Relaxed structures from a DFT study of an O vacancy near the interface of amorphous Al2O3 on amorphous InGaZnO4

They can include metastable forms and reference structures, such as a clean host or a free molecule. Learned potentials proposed many of the starting structures, and made any amorphous part.

A reaction's end (Al52Ga20H2In20O157Zn20), relaxed in r2SCAN:
271
Lattice="11 0 0 0 11 0 0 0 25.6374" pbc="T T T"
O 7.589 9.483 0.245
Ga 8.291 3.742 0.333
O 0.287 9.922 0.252
In 2.573 3.957 0.505
Zn 6.924 0.248 0.671
Zn 3.569 0.54 0.695
O 5.716 7.182 0.66
Ga 5.702 5.3 1.095
O 8.977 5.321 1.088
In 3.59 7.516 1.091
O 1.402 7.718 1.132
In 9.426 9.097 1.094
O 5.873 3.227 1.187
In 10.956 6.143 1.164
O 3.847 5.39 1.322
O 3.099 2.21 1.631
O 9.079 2.653 1.622
O 3.373 9.795 1.582
Zn 10.983 2.89 1.659
O 0.414 0.971 1.762
Zn 1.498 9.647 1.838
O 0.935 4.472 2.17
O 5.808 0.288 2.314
O 9.679 7.52 2.542
O 8.84 10.568 2.541
Ga 5.836 2.103 2.582
O 6.424 5.552 2.872
Zn 8.473 5.792 2.956
Ga 10.415 0.297 3.142
O 4.358 7.702 3.088
Ga 2.884 2.025 3.428
Zn 8.881 2.843 3.537
O 0.447 9.713 3.492
In 4.349 9.886 3.462
O 1.127 6.718 3.689
O 7.187 2.051 3.837
O 4.631 2.684 3.889
Zn 5.033 4.693 3.995
Ga 1.375 4.873 3.955
Ga 10.792 7.957 3.962
O 2.959 0.352 4.121
In 7.481 10.924 4.235
O 1.659 3.003 4.33
O 9.366 4.537 4.251
Zn 2.943 7.12 4.291
In 6.095 7.334 4.299
O 6.107 9.4 4.437
O 10.12 1.452 4.533
O 3.241 5.182 4.555
O 7.978 6.906 5.026
Zn 1.668 10.173 5
O 3.043 8.844 5.124
Ga 5.738 2.406 5.512
O 6.209 4.211 5.542
Zn 0.121 2.918 5.612
O 8.845 10.111 5.626
O 10.717 8.107 5.752
O 0.858 4.889 5.864
O 6.624 0.898 5.988
In 8.313 4.99 5.969
O 5.09 6.812 6.107
In 2.8 4.037 6.349
O 4.137 2.319 6.556
In 8.745 8.246 6.647
In 9.863 0.528 6.723
Zn 0.333 6.517 6.719
O 0.931 10.735 6.701
In 3.954 8.303 6.938
O 9.71 2.649 7.027
Zn 2.751 0.903 7.064
O 1.501 2.515 7.118
O 4.192 10.398 7.334
Zn 5.665 5.383 7.362
O 9.457 6.268 7.371
O 1.829 7.643 7.561
In 6.399 10.839 7.729
O 7.443 4.462 7.809
O 7.016 8.809 7.765
Ga 0.869 9.242 7.819
O 3.996 4.51 8.01
O 8.435 0.418 8.319
O 10.155 8.941 8.431
In 8.07 2.585 8.511
Ga 4.377 2.714 8.513
O 6.045 1.904 8.602
In 0.263 3.071 8.721
Zn 8.578 5.538 9.015
O 3.308 1.179 9.094
O 4.209 8.323 9.067
O 10.941 1.052 9.233
Ga 3.87 10.219 9.232
O 5.916 6.114 9.256
O 1.952 9.743 9.313
Zn 2.256 7.594 9.539
O 9.514 3.864 9.615
In 6.314 8.155 9.617
O 1.72 3.881 9.95
O 5.667 10.426 9.883
Zn 1.597 0.535 9.997
Ga 9.997 7.95 10.013
O 8.316 7.126 10.146
In 9.379 0.199 10.301
Ga 4.685 5.274 10.301
O 0.474 6.929 10.299
O 4.532 3.401 10.369
Zn 6.03 1.413 10.53
O 7.956 1.757 10.579
O 3.171 6.378 10.737
Ga 2.869 2.97 11.16
O 9.744 9.367 11.21
In 1.243 5.33 11.495
O 2.131 1.367 11.627
In 9.206 3.034 11.657
O 3.416 9.364 11.768
Zn 7.494 6.441 11.876
Ga 4.213 7.511 11.932
O 5.925 8.454 11.95
O 5.384 5.935 11.99
O 10.081 0.967 12.243
O 5.223 1.229 12.241
O 0.088 3.574 12.222
O 7.989 4.648 12.18
Zn 5.083 10.323 12.239
O 2.792 4.148 12.552
Ga 0.802 1.244 12.88
Ga 9.798 9.008 13.02
O 8.319 7.814 13.193
Ga 2.3 9.165 13.258
Zn 4.314 4.886 13.369
O 0.535 8.343 13.376
O 0.608 5.662 13.476
O 3.244 7.388 13.465
Ga 5.995 2.04 13.65
O 7.881 2.308 13.617
Al 7.669 4.184 13.844
Ga 6.695 8.459 13.766
O 1.502 10.795 13.829
O 5.863 3.852 13.932
Al 0.097 4.043 13.986
O 6.292 10.217 14.046
H 9.472 4.384 14.131
O 0.371 2.232 14.395
Al 0.648 6.995 14.541
O 9.5 10.055 14.52
In 9.322 1.191 14.857
O 7.477 5.579 14.972
O 3.072 9.256 15.068
O 5.743 7.595 15.197
O 5.363 1.472 15.336
O 4.11 5.692 15.285
Al 3.609 7.518 15.283
H 8.944 3.035 15.464
O 10.199 7.232 15.519
Al 1.887 10.458 15.58
O 3.02 3.348 15.746
O 1.951 6.768 15.668
Al 6.195 10.935 15.656
O 0.685 4.251 15.779
Al 5.819 5.687 15.764
Al 9.816 8.985 15.938
Al 2.429 5.027 15.989
Al 8.665 6.45 16.015
Al 1.271 2.502 16.093
O 7.822 0.358 16.253
O 2.161 1.004 16.287
O 8.197 8.232 16.321
Al 4.559 2.744 16.366
O 0.426 9.676 16.351
O 5.712 4.097 16.711
O 10.544 1.831 16.765
O 5.53 9.734 16.757
Al 6.516 8.202 16.912
Al 9.538 3.335 16.954
O 8.866 5.045 17.139
O 6.646 6.359 17.339
O 3.939 7.663 17.253
O 7.903 2.76 17.62
Al 7.167 4.352 17.679
O 2.725 10.177 17.683
O 2.458 5.202 17.777
Al 4.183 9.311 17.826
Al 7.839 1.056 17.891
O 4.287 1.919 17.893
Al 2.611 1.057 18.13
O 1.543 2.624 18.07
Al 0.97 9.588 18.068
Al 2.718 6.858 18.293
O 1.371 7.941 18.524
O 10.282 3.509 18.613
O 10.213 9.095 18.62
O 6.406 0.43 18.67
Al 10.879 1.758 18.681
Al 1.16 4.306 18.688
O 6.722 8.477 18.697
O 9.291 0.771 18.843
O 0.883 0.205 18.851
O 0.103 5.739 18.887
Al 7.189 6.782 19.161
Al 9.444 5.058 19.27
O 8.939 6.837 19.297
Al 10.707 7.439 19.273
O 7.437 4.806 19.369
Al 5.091 1.501 19.469
O 4.526 9.33 19.63
Al 9.47 10.259 19.713
Al 6.35 9.925 19.823
O 3.333 0.897 19.877
O 3.429 6.718 19.918
O 5.975 2.803 20.443
O 1.88 4.245 20.366
O 5.916 6.401 20.36
O 0.458 1.911 20.473
O 7.97 10.118 20.533
Al 0.964 0.192 20.748
Al 4.802 7.76 20.737
Al 6.129 4.635 20.813
O 5.544 0.354 20.904
O 2.062 9.759 20.869
Al 3.748 10.486 20.949
O 9.751 4.738 20.988
O 0.109 7.467 21.006
Al 2.94 5.486 21.077
O 10.434 10.373 21.133
Al 1.304 2.995 21.503
O 6.162 8.776 21.47
O 4.367 4.578 21.645
Al 6.582 1.66 21.823
Al 1.653 8.175 21.794
Al 0.051 5.788 21.856
O 3.592 8.211 22.015
O 1.818 6.28 22.182
Al 7.566 9.596 22.168
O 8.252 2.34 22.258
O 7.176 4.863 22.316
Al 8.852 4.189 22.42
O 2.698 2.453 22.517
O 0.999 0.471 22.563
O 0.44 3.979 22.652
O 3.853 10.917 22.771
Al 4.14 3.379 22.935
Al 10.599 10.246 22.913
O 6.977 0.099 23.016
O 9.045 9.075 23.019
O 5.609 2.413 23.13
O 9.793 5.946 23.137
Al 2.47 0.853 23.333
O 0.755 8.853 23.293
O 5.015 6.426 23.615
Al 4.148 7.902 23.643
Al 6.573 5.762 23.732
Al 5.34 10.824 23.746
Al 9.277 7.468 23.8
Al 8.699 1.72 23.88
O 9.991 0.532 24.208
O 9.307 3.537 24.209
O 7.574 7.168 24.207
Al 0.092 3.94 24.347
O 5.372 9.118 24.254
O 4.063 3.487 24.699
O 2.836 8.058 24.773
O 2.153 0.544 24.993
Al 5.716 2.654 25.03
Al 1.052 8.399 25.03
O 6.696 4.602 25.104
O 5.191 0.819 25.218
O 7.5 1.949 25.187
O 1.001 5.157 25.212
Al 6.569 8.23 25.224
O 10.265 7.678 25.258
O 0.574 2.582 25.358
Al 0.447 0.752 25.53

A reaction's end (Al52Ga20H2In20O157Zn20), relaxed in HSE06:
271
Lattice="11 0 0 0 11 0 0 0 25.6374" pbc="T T T"
O 7.573 9.454 0.214
O 0.282 9.909 0.177
Ga 8.311 3.735 0.294
In 2.578 3.963 0.467
O 5.693 7.177 0.633
Zn 6.968 0.229 0.729
Zn 3.582 0.586 0.718
O 8.964 5.329 1.035
In 9.414 9.099 1.026
Ga 5.689 5.296 1.056
In 10.937 6.143 1.13
In 3.579 7.506 1.104
O 1.401 7.72 1.117
O 5.848 3.246 1.155
O 3.838 5.388 1.286
O 9.109 2.699 1.613
Zn 0.023 2.908 1.627
O 0.378 0.963 1.697
O 3.053 2.239 1.662
O 3.31 9.902 1.688
Zn 1.438 9.67 1.788
O 0.913 4.537 2.155
O 5.806 0.356 2.355
O 8.741 10.628 2.394
O 9.636 7.542 2.486
Ga 5.809 2.177 2.578
O 6.38 5.6 2.84
Zn 8.418 5.821 2.884
Ga 10.302 0.341 3.035
O 4.267 7.723 3.09
O 0.344 9.757 3.418
Ga 2.845 2.11 3.46
Zn 8.869 2.932 3.515
In 4.206 9.938 3.555
O 1.082 6.778 3.721
O 7.163 2.164 3.826
O 4.596 2.774 3.861
Ga 10.709 7.989 3.916
Zn 4.982 4.771 3.985
Ga 1.346 4.938 3.952
In 7.318 10.969 4.1
O 9.311 4.637 4.235
O 1.543 3.071 4.251
In 6.017 7.388 4.281
O 2.893 0.514 4.387
O 10.063 1.496 4.435
Zn 2.893 7.173 4.353
O 5.988 9.429 4.385
O 3.197 5.227 4.586
O 7.885 7.012 5.022
Zn 1.464 10.146 4.992
O 2.969 8.949 5.114
O 8.699 10.126 5.423
Ga 5.747 2.543 5.465
O 6.211 4.338 5.526
Zn 0.143 2.984 5.623
O 10.638 8.216 5.691
O 6.34 0.875 5.801
O 0.863 4.981 5.899
In 8.268 5.123 5.938
O 4.991 6.945 6.102
In 9.68 0.583 6.451
Zn 2.859 1.04 6.502
O 4.159 2.556 6.532
In 2.761 4.213 6.459
In 8.654 8.352 6.603
O 0.695 10.813 6.63
Zn 0.316 6.661 6.691
O 1.564 2.487 7.026
O 9.782 2.64 7.007
In 3.929 8.485 6.951
O 9.431 6.397 7.282
O 4.031 10.638 7.307
Zn 5.686 5.592 7.405
O 1.815 7.84 7.503
In 6.275 0.015 7.65
O 6.894 8.979 7.688
O 7.481 4.589 7.821
Ga 0.784 9.382 7.788
O 8.303 0.612 8.043
O 4.024 4.675 8.057
O 10.087 9.024 8.405
O 6.061 2.031 8.501
In 8.102 2.704 8.53
Ga 4.408 2.847 8.468
In 0.268 2.668 8.677
Zn 8.774 5.607 8.961
O 4.167 8.604 9.038
Ga 3.681 10.571 9.184
O 3.361 1.487 9.34
O 5.928 6.383 9.271
O 1.843 9.944 9.286
Zn 2.367 7.865 9.535
O 9.666 3.894 9.556
O 1.745 3.667 9.736
In 6.351 8.448 9.652
O 10.497 1.103 9.8
O 5.445 10.67 9.921
O 0.577 7.041 10.035
Ga 10.068 8.104 10.032
In 8.651 10.897 10.104
O 8.518 7.1 10.207
Ga 4.778 5.358 10.261
O 4.625 3.499 10.358
Zn 5.946 1.689 10.558
O 7.887 1.948 10.588
Zn 0.804 10.939 10.57
O 3.206 6.416 10.67
In 1.315 5.327 10.831
Ga 2.892 2.63 10.863
O 10.434 9.406 11.357
O 1.858 1.242 11.624
In 9.428 3.025 11.551
Zn 7.663 6.359 11.837
O 3.258 9.239 11.844
O 5.417 5.958 11.983
Ga 4.224 7.516 11.964
O 5.843 8.552 11.963
Zn 4.944 10.364 11.994
O 0.074 4.264 12.134
O 5.077 1.251 12.261
O 2.748 4.013 12.303
O 8.137 4.555 12.317
O 10.065 1.363 12.838
Ga 9.954 8.797 13.035
O 8.317 7.805 13.106
Ga 0.88 1.09 13.156
Al 1.307 3.942 13.326
Zn 4.158 5.012 13.309
Ga 2.268 8.959 13.382
O 0.615 7.942 13.511
O 3.345 7.235 13.552
Ga 5.787 1.964 13.744
Ga 6.711 8.531 13.71
O 5.584 3.804 13.821
Al 7.323 4.109 13.771
O 7.647 2.355 14.004
H 9.745 4.544 14.027
O 1.378 10.556 13.977
O 6.356 10.271 14.077
O 1.191 2.504 14.244
O 1.44 5.24 14.427
O 9.563 9.863 14.484
In 9.12 0.983 14.707
H 9.966 4.276 14.689
O 7.421 5.451 14.945
Al 0.771 6.793 14.862
O 3.127 9.198 15.098
O 5.779 7.596 15.189
O 5.257 1.417 15.443
O 4.123 5.662 15.371
Al 3.723 7.497 15.378
O 10.179 7.059 15.565
Al 1.904 10.322 15.733
Al 6.171 10.909 15.692
Al 5.815 5.634 15.823
O 2.994 3.341 15.902
Al 9.835 8.853 15.922
Al 2.435 5.041 16.036
Al 8.568 6.385 16.049
O 10.388 1.949 16.101
Al 1.294 2.481 16.074
O 2.051 6.92 16.056
O 7.828 0.215 16.247
O 8.208 8.183 16.304
O 2.079 0.927 16.353
O 0.409 9.535 16.439
Al 4.519 2.716 16.481
O 0.577 4.113 16.628
O 5.746 4.026 16.746
O 5.528 9.726 16.797
Al 6.515 8.189 16.898
Al 9.854 3.409 16.959
O 8.898 4.944 17.047
O 8.071 2.66 17.31
O 6.757 6.328 17.279
O 4.111 7.633 17.318
Al 7.287 4.178 17.604
O 2.691 10.07 17.679
Al 7.921 1.012 17.825
O 2.612 5.14 17.843
Al 4.205 9.287 17.869
O 4.234 1.849 17.973
Al 2.564 0.957 18.201
O 1.438 2.413 18.214
Al 2.76 6.832 18.227
Al 0.934 9.471 18.163
Al 1.177 4.246 18.486
O 1.383 7.844 18.62
O 6.479 0.443 18.671
O 10.163 3.318 18.724
O 6.771 8.427 18.684
O 10.212 8.975 18.705
O 9.375 0.695 18.78
O 0.077 5.604 18.905
O 0.865 0.088 18.966
Al 10.904 1.706 18.988
Al 7.217 6.711 19.107
O 7.468 4.652 19.302
Al 9.442 4.928 19.345
O 8.944 6.704 19.309
Al 10.708 7.307 19.308
Al 5.092 1.41 19.501
O 4.574 9.288 19.636
Al 9.515 10.2 19.735
Al 6.399 9.88 19.812
O 3.337 0.757 19.925
O 3.486 6.701 19.89
O 1.898 4.176 20.287
O 5.965 6.312 20.304
O 5.972 2.728 20.452
O 8.003 10.119 20.536
O 0.472 1.8 20.672
Al 4.858 7.685 20.714
Al 1.009 0.072 20.849
Al 6.138 4.555 20.775
O 5.58 0.276 20.909
O 2.074 9.64 20.886
O 9.758 4.646 21.05
Al 2.961 5.424 20.971
O 0.084 7.363 21.039
Al 3.772 10.344 21.004
O 10.439 10.322 21.182
O 6.234 8.699 21.432
Al 1.381 2.999 21.491
O 4.378 4.521 21.606
Al 6.585 1.598 21.822
Al 1.661 8.073 21.778
Al 0.087 5.707 21.878
O 3.664 8.218 21.993
O 1.883 6.231 22.118
Al 7.59 9.561 22.161
O 8.24 2.293 22.253
O 7.167 4.815 22.293
Al 8.816 4.116 22.434
O 2.729 2.386 22.506
O 1.061 0.293 22.652
O 0.552 3.988 22.652
O 3.894 10.875 22.796
Al 4.157 3.339 22.912
O 7.008 0.064 23.025
O 9.051 9.025 23.033
Al 10.61 10.157 22.953
O 5.614 2.356 23.131
O 9.841 5.878 23.18
O 0.747 8.723 23.283
Al 2.515 0.809 23.354
O 5.028 6.408 23.59
Al 4.171 7.889 23.631
Al 6.575 5.733 23.7
Al 9.3 7.411 23.791
Al 5.376 10.809 23.771
Al 8.686 1.667 23.869
O 9.991 0.507 24.192
O 9.322 3.493 24.172
O 7.589 7.123 24.186
O 5.4 9.094 24.228
Al 0.097 3.958 24.316
O 4.069 3.462 24.675
O 2.872 8.064 24.785
O 2.183 0.57 25.019
Al 5.728 2.634 25.019
Al 1.069 8.361 25.017
O 6.702 4.581 25.073
O 5.218 0.798 25.245
O 7.514 1.943 25.19
O 1.009 5.156 25.201
Al 6.577 8.19 25.191
O 0.583 2.593 25.321
O 10.265 7.657 25.258
Al 0.452 0.76 25.479

A reaction's end (Al52Ga20H2In20O157Zn20), relaxed in HSE06:
271
Lattice="11 0 0 0 11 0 0 0 25.6374" pbc="T T T"
O 7.569 9.46 0.223
O 0.247 9.895 0.213
Ga 8.281 3.725 0.279
In 2.581 3.954 0.474
Zn 6.841 0.214 0.58
Zn 3.548 0.531 0.644
O 5.697 7.189 0.626
O 8.983 5.301 1.033
In 3.579 7.523 1.043
Ga 5.685 5.308 1.059
In 10.948 6.116 1.104
O 1.383 7.69 1.078
In 9.396 9.064 1.071
O 5.843 3.22 1.153
O 3.832 5.402 1.275
O 3.332 9.773 1.541
O 3.057 2.206 1.603
O 9.045 2.669 1.611
Zn 10.959 2.871 1.592
O 0.369 0.942 1.715
Zn 1.458 9.621 1.792
O 5.689 0.293 2.188
O 0.904 4.457 2.162
Ga 5.814 2.074 2.533
O 9.682 7.491 2.515
O 8.849 10.491 2.594
O 6.407 5.572 2.848
Zn 8.459 5.742 2.886
Ga 10.417 0.277 3.124
O 4.358 7.718 3.062
Ga 2.89 2.002 3.401
In 4.345 9.894 3.391
Zn 8.841 2.803 3.529
O 0.456 9.695 3.486
O 1.141 6.707 3.686
O 7.152 1.953 3.806
O 4.638 2.656 3.867
Ga 1.391 4.86 3.93
Ga 10.796 7.935 3.932
Zn 5.053 4.667 3.986
O 2.951 0.325 4.089
O 9.267 4.516 4.245
O 1.694 2.989 4.335
Zn 2.954 7.116 4.264
In 6.079 7.361 4.295
In 7.531 10.89 4.294
O 6.105 9.429 4.365
O 10.11 1.435 4.519
O 3.255 5.169 4.538
Zn 1.67 10.145 5.007
O 7.93 6.941 5.077
O 3.05 8.823 5.14
Ga 5.761 2.365 5.489
O 6.218 4.171 5.529
Zn 0.133 2.876 5.609
O 10.698 8.075 5.725
O 8.834 10.101 5.732
O 0.864 4.857 5.838
O 6.701 0.909 6.045
In 8.257 5.024 5.952
O 5.112 6.829 6.124
In 2.811 3.982 6.294
O 4.173 2.276 6.547
Zn 0.352 6.501 6.689
In 8.766 8.213 6.68
O 0.923 10.701 6.735
In 9.865 0.49 6.805
In 3.947 8.3 6.94
Zn 2.785 0.889 7.086
O 1.522 2.492 7.133
O 9.763 2.581 7.096
O 4.243 10.392 7.332
Zn 5.646 5.389 7.4
O 9.467 6.25 7.361
O 1.829 7.636 7.603
O 7.462 4.46 7.813
O 7.088 8.807 7.845
In 6.477 10.831 7.771
O 3.984 4.471 7.945
Ga 0.888 9.231 7.88
O 8.482 0.438 8.445
Ga 4.422 2.712 8.493
O 10.195 8.91 8.519
In 8.095 2.597 8.564
O 6.088 1.907 8.655
In 0.27 3.026 8.725
Zn 8.604 5.567 9.009
O 4.249 8.325 9.049
O 3.342 1.185 9.111
Ga 3.928 10.223 9.206
O 5.934 6.096 9.317
O 2.016 9.755 9.329
O 10.973 1.065 9.419
O 9.527 3.871 9.649
Zn 2.309 7.623 9.588
In 6.328 8.135 9.655
O 5.704 10.407 9.886
Zn 1.664 0.507 10.073
O 1.577 3.883 10.05
Ga 10.024 8.008 10.145
O 8.373 7.107 10.244
O 4.517 3.428 10.337
Ga 4.735 5.281 10.421
In 9.405 0.273 10.485
O 0.533 7.029 10.467
Zn 6.085 1.385 10.566
O 8.006 1.816 10.702
O 3.228 6.417 10.784
Ga 2.863 2.999 11.108
O 9.785 9.428 11.384
In 1.283 5.407 11.587
O 2.116 1.434 11.673
In 9.284 3.188 11.701
O 3.413 9.319 11.823
Zn 7.547 6.393 11.982
Ga 4.253 7.508 12.024
O 5.968 8.435 12.004
O 5.405 5.925 12.085
O 5.197 1.155 12.222
Zn 5.093 10.261 12.276
O 2.797 4.224 12.437
O 7.914 4.567 12.362
O 10.115 1.254 12.453
O 10.765 4.33 12.523
Ga 0.909 1.305 13.034
Ga 9.858 8.905 13.197
O 8.352 7.74 13.304
Ga 2.3 9.111 13.306
Zn 4.195 4.932 13.46
O 0.573 8.144 13.456
O 3.263 7.391 13.552
Ga 5.843 1.907 13.711
O 1.429 10.736 13.838
O 7.705 2.251 13.899
O 5.615 3.709 13.903
Al 7.353 4.066 13.923
Ga 6.754 8.468 13.864
O 6.307 10.227 14.075
O 0.728 2.549 14.329
Al 0.001 4.242 14.315
O 1.316 5.459 14.314
H 9.769 5.558 14.496
O 9.523 10.001 14.628
In 9.243 1.108 14.84
H 9.386 3.484 14.945
Al 0.762 7.041 14.862
O 7.327 5.486 14.991
O 3.151 9.346 15.043
O 5.703 7.616 15.21
O 4.077 5.74 15.315
O 5.24 1.413 15.404
Al 3.705 7.618 15.357
Al 1.921 10.483 15.592
Al 8.829 6.376 15.71
Al 6.171 10.931 15.697
O 2.937 3.43 15.769
O 10.343 7.376 15.815
Al 2.385 5.14 15.889
Al 5.75 5.727 15.869
O 2.069 7.048 16.027
Al 1.284 2.52 16.086
O 0.393 4.165 16.221
O 8.139 8.148 16.18
Al 9.795 9.029 16.222
O 7.805 0.309 16.256
O 2.203 1.036 16.26
O 0.481 9.75 16.345
Al 4.477 2.786 16.373
O 10.433 1.797 16.51
O 5.677 4.088 16.709
Al 9.722 3.493 16.788
O 5.553 9.733 16.783
Al 6.523 8.173 16.919
O 8.86 5.119 17.051
O 7.995 2.81 17.271
O 4.049 7.709 17.29
O 6.536 6.355 17.394
Al 7.222 4.378 17.555
O 2.436 5.204 17.714
O 2.741 10.201 17.675
Al 7.848 1.159 17.808
Al 4.208 9.347 17.84
O 4.229 1.975 17.909
O 1.457 2.558 18.046
Al 0.999 9.611 18.029
Al 2.599 1.072 18.119
Al 2.653 6.903 18.122
O 10.079 9.109 18.378
Al 1.101 4.318 18.535
O 1.316 7.985 18.548
O 6.42 0.531 18.631
O 10.223 3.48 18.563
Al 10.84 1.775 18.696
O 6.757 8.5 18.686
O 0.828 0.187 18.83
O 9.271 0.816 18.786
O 0.053 5.737 18.819
Al 7.17 6.771 19.118
Al 9.403 5.048 19.214
Al 10.651 7.428 19.194
O 7.441 4.756 19.287
O 8.908 6.832 19.296
Al 5.072 1.53 19.446
O 4.539 9.366 19.612
Al 9.448 10.272 19.609
O 3.407 6.747 19.799
Al 6.355 9.96 19.781
O 3.308 0.899 19.858
O 1.839 4.237 20.252
O 5.914 6.391 20.327
O 5.957 2.816 20.417
O 0.427 1.887 20.462
O 7.971 10.166 20.485
Al 0.95 0.17 20.71
Al 4.786 7.755 20.662
Al 6.114 4.633 20.761
O 2.064 9.751 20.827
O 5.535 0.374 20.863
O 9.73 4.723 20.933
Al 2.909 5.491 20.928
O 0.059 7.481 20.931
Al 3.737 10.49 20.912
O 10.43 10.308 21.031
Al 1.288 3.022 21.424
O 6.157 8.79 21.414
O 4.32 4.585 21.576
Al 1.63 8.152 21.708
Al 6.563 1.679 21.786
Al 0.017 5.795 21.767
O 3.584 8.181 21.958
O 1.787 6.272 22.055
Al 7.554 9.609 22.106
O 8.232 2.342 22.216
O 7.157 4.858 22.275
Al 8.839 4.193 22.372
O 0.967 0.418 22.52
O 2.66 2.448 22.468
O 0.425 3.98 22.595
O 3.826 10.918 22.72
Al 10.573 10.206 22.837
Al 4.103 3.391 22.875
O 6.96 0.104 22.971
O 9.021 9.067 22.96
O 5.581 2.434 23.082
O 9.775 5.946 23.07
O 0.723 8.81 23.234
Al 2.432 0.845 23.279
O 5.011 6.427 23.606
Al 4.13 7.892 23.589
Al 6.563 5.753 23.692
Al 9.265 7.462 23.744
Al 5.317 10.82 23.673
Al 8.677 1.71 23.828
O 9.959 0.507 24.144
O 9.292 3.533 24.161
O 7.566 7.158 24.166
O 5.354 9.118 24.204
Al 0.084 3.907 24.286
O 4.036 3.488 24.647
O 2.819 8.048 24.727
O 2.12 0.53 24.942
Al 5.692 2.661 24.977
Al 1.028 8.382 24.976
O 5.16 0.821 25.138
O 7.479 1.952 25.139
O 6.679 4.603 25.079
O 0.995 5.098 25.187
O 10.242 7.66 25.216
Al 6.548 8.216 25.166
O 0.519 2.543 25.307
Al 0.408 0.722 25.471
